Relaxed surfaces of Sc4AsSe4 (I4/m)

Miller indices refer to the conventional cell with roughly a = 8.6 Å, c = 5.5 Å. A slab's termination, or an adsorbate's site, needn't be the most stable one. Unless it was free, the lattice is the bulk crystal's, which may come from another functional.

A (001) slab (4 As, 16 Sc and 16 Se atoms), relaxed in r2SCAN:
36
Lattice="8.5924 0 0 0 8.5924 0 0 0 23.1156" pbc="T T F"
As 0 0 7.146
Se 5.159 1.631 7.379
Se 1.631 3.434 7.379
Se 6.962 5.159 7.379
Se 3.434 6.962 7.379
Sc 2.49 0.858 7.625
Sc 7.734 2.49 7.625
Sc 0.858 6.103 7.625
Sc 6.103 7.734 7.625
Sc 5.124 1.822 10.13
Sc 1.822 3.468 10.13
As 4.296 4.296 10.115
Sc 6.771 5.124 10.13
Sc 3.468 6.771 10.13
Se 2.578 0.842 10.23
Se 7.751 2.578 10.23
Se 0.842 6.015 10.23
Se 6.015 7.751 10.23
Se 5.138 1.719 12.885
Se 1.719 3.454 12.885
Se 6.874 5.138 12.885
Se 3.454 6.874 12.885
As 0 0 13
Sc 2.475 0.828 12.986
Sc 7.765 2.475 12.986
Sc 0.828 6.118 12.986
Sc 6.118 7.765 12.986
Sc 5.154 1.806 15.491
Sc 1.806 3.438 15.491
Sc 6.786 5.154 15.491
Sc 3.438 6.786 15.491
Se 2.665 0.862 15.737
Se 7.73 2.665 15.737
Se 0.862 5.927 15.737
Se 5.927 7.73 15.737
As 4.296 4.296 15.97
